Relaxed structures: Pm-3m MgAu(110) on Pmmn Cu3Sn(100)

5 cells of MgAu(110) on 3 of Cu3Sn(100), with [1-10] along [001]; the film is strained by +3.4% and +0.7% in the plane and −0.9% along its normal. The learned potential PET-MAD placed the film on the substrate, for up to three pairs of terminations. DFT then relaxed up to 6 Å on each side of the interface, with the rest of the substrate held and the rest of the film rigid, and the same atoms of each slab alone.

The interface (25 Au, 54 Cu, 25 Mg and 18 Sn atoms), relaxed in r2SCAN+rVV10:
122
Lattice="4.7566 0 0 0 16.3784 0 0 0 35.84" pbc="T T F"
Sn 3.991 2.734 6.759
Sn 3.991 8.193 6.759
Sn 3.991 13.652 6.759
Cu 3.821 0.003 7.097
Cu 1.628 1.413 7.095
Cu 1.627 4.05 7.096
Cu 3.821 5.463 7.097
Cu 1.628 6.873 7.095
Cu 1.627 9.509 7.096
Cu 3.821 10.922 7.097
Cu 1.628 12.332 7.095
Cu 1.627 14.969 7.096
Cu 3.153 1.422 9.15
Cu 3.155 4.039 9.149
Cu 3.153 6.882 9.15
Cu 3.155 9.498 9.149
Cu 3.153 12.341 9.15
Cu 3.155 14.958 9.149
Sn 0.779 0.002 9.159
Cu 0.868 2.732 9.165
Sn 0.779 5.462 9.159
Cu 0.868 8.192 9.165
Sn 0.779 10.921 9.159
Cu 0.868 13.651 9.165
Cu 3.798 0 11.265
Cu 1.64 1.387 11.281
Sn 4.007 2.73 11.321
Cu 1.639 4.073 11.281
Cu 3.798 5.459 11.265
Cu 1.64 6.846 11.281
Sn 4.007 8.189 11.321
Cu 1.639 9.533 11.281
Cu 3.798 10.918 11.265
Cu 1.64 12.306 11.281
Sn 4.007 13.649 11.321
Cu 1.639 14.992 11.281
Sn 0.713 0.001 13.407
Cu 3.091 1.325 13.416
Cu 0.972 2.741 13.419
Cu 3.127 4.141 13.426
Sn 0.758 5.47 13.427
Cu 3.146 6.804 13.436
Cu 0.997 8.19 13.433
Cu 3.147 9.574 13.437
Sn 0.76 10.909 13.429
Cu 3.13 12.235 13.426
Cu 0.976 13.638 13.418
Cu 3.091 15.059 13.414
Sn 3.979 2.707 15.518
Cu 1.643 4.05 15.548
Cu 1.649 12.331 15.548
Sn 3.984 13.674 15.514
Cu 1.601 15.017 15.549
Cu 3.745 0.002 15.575
Cu 1.597 1.363 15.552
Cu 3.833 5.453 15.592
Cu 1.712 6.859 15.572
Sn 4.087 8.19 15.583
Cu 1.715 9.519 15.575
Cu 3.837 10.927 15.595
Sn 0.607 -0.001 17.687
Cu 0.8 2.725 17.68
Cu 3.16 4.027 17.705
Sn 0.844 5.432 17.659
Sn 0.857 10.95 17.661
Cu 3.173 12.357 17.705
Cu 0.807 13.655 17.676
Cu 2.997 14.961 17.746
Cu 2.993 1.419 17.751
Cu 3.24 6.85 17.765
Cu 1.031 8.19 17.79
Cu 3.251 9.529 17.773
Au 4.441 1.72 19.985
Mg 2.021 3.237 20.034
Au 4.226 8.173 19.951
Mg 2.011 13.107 20.035
Au 4.431 14.62 19.981
Au 4.251 4.912 20.066
Mg 1.903 6.609 20.137
Mg 1.895 9.732 20.136
Au 4.237 11.424 20.062
Mg 2.172 16.36 20.127
Au 1.955 1.632 22.301
Mg 4.351 3.256 22.305
Au 1.965 4.879 22.285
Mg 4.346 6.545 22.303
Mg 4.344 9.797 22.304
Au 1.965 11.462 22.285
Mg 4.351 13.084 22.302
Au 1.956 14.708 22.301
Mg 4.375 16.359 22.268
Au 1.984 8.171 22.366
Au 4.356 1.619 24.588
Mg 1.978 3.257 24.588
Au 4.356 4.895 24.588
Mg 1.978 6.532 24.588
Au 4.356 8.17 24.588
Mg 1.978 9.808 24.588
Au 4.356 11.446 24.588
Mg 1.978 13.084 24.588
Au 4.356 14.722 24.588
Mg 1.978 16.36 24.588
Au 1.971 1.618 26.853
Mg 4.353 3.258 26.862
Au 1.971 4.893 26.853
Mg 4.353 6.534 26.862
Au 1.971 8.169 26.853
Mg 4.353 9.81 26.862
Au 1.971 11.445 26.853
Mg 4.353 13.085 26.862
Au 1.971 14.72 26.853
Mg 4.353 16.361 26.862
Au 4.347 1.619 29.035
Au 4.347 4.895 29.035
Au 4.347 8.171 29.035
Au 4.347 11.446 29.035
Au 4.347 14.722 29.035
Mg 1.971 3.258 29.153
Mg 1.971 6.534 29.153
Mg 1.971 9.81 29.153
Mg 1.971 13.085 29.153
Mg 1.971 16.361 29.153

The strained slab of Pm-3m MgAu(110) alone (25 Au and 25 Mg atoms), relaxed in r2SCAN+rVV10:
50
Lattice="4.7566 0 0 0 16.3784 0 0 0 22.4" pbc="T T F"
Mg 1.946 3.255 6.577
Mg 1.945 6.531 6.577
Mg 1.946 9.806 6.576
Mg 1.949 13.083 6.577
Mg 1.947 16.358 6.576
Au 4.324 1.618 6.735
Au 4.323 4.888 6.734
Au 4.324 8.169 6.732
Au 4.322 11.44 6.734
Au 4.327 14.724 6.734
Au 1.952 1.617 8.906
Mg 4.331 3.255 8.932
Au 1.951 4.895 8.908
Mg 4.33 6.531 8.929
Au 1.951 8.169 8.909
Mg 4.33 9.806 8.931
Au 1.949 11.443 8.906
Mg 4.331 13.082 8.929
Au 1.953 14.72 8.908
Mg 4.332 16.358 8.932
Au 4.35 1.617 11.204
Mg 1.971 3.255 11.204
Au 4.35 4.893 11.204
Mg 1.971 6.531 11.204
Au 4.35 8.168 11.204
Mg 1.971 9.806 11.204
Au 4.35 11.444 11.204
Mg 1.971 13.082 11.204
Au 4.35 14.72 11.204
Mg 1.971 16.358 11.204
Au 1.964 1.616 13.468
Mg 4.346 3.256 13.477
Au 1.964 4.891 13.468
Mg 4.346 6.532 13.477
Au 1.964 8.167 13.468
Mg 4.346 9.808 13.477
Au 1.964 11.443 13.468
Mg 4.346 13.084 13.477
Au 1.964 14.719 13.468
Mg 4.346 16.359 13.477
Au 4.341 1.617 15.651
Au 4.341 4.893 15.651
Au 4.341 8.169 15.651
Au 4.341 11.444 15.651
Au 4.341 14.72 15.651
Mg 1.965 3.256 15.769
Mg 1.965 6.532 15.769
Mg 1.965 9.808 15.769
Mg 1.965 13.083 15.769
Mg 1.965 16.359 15.769
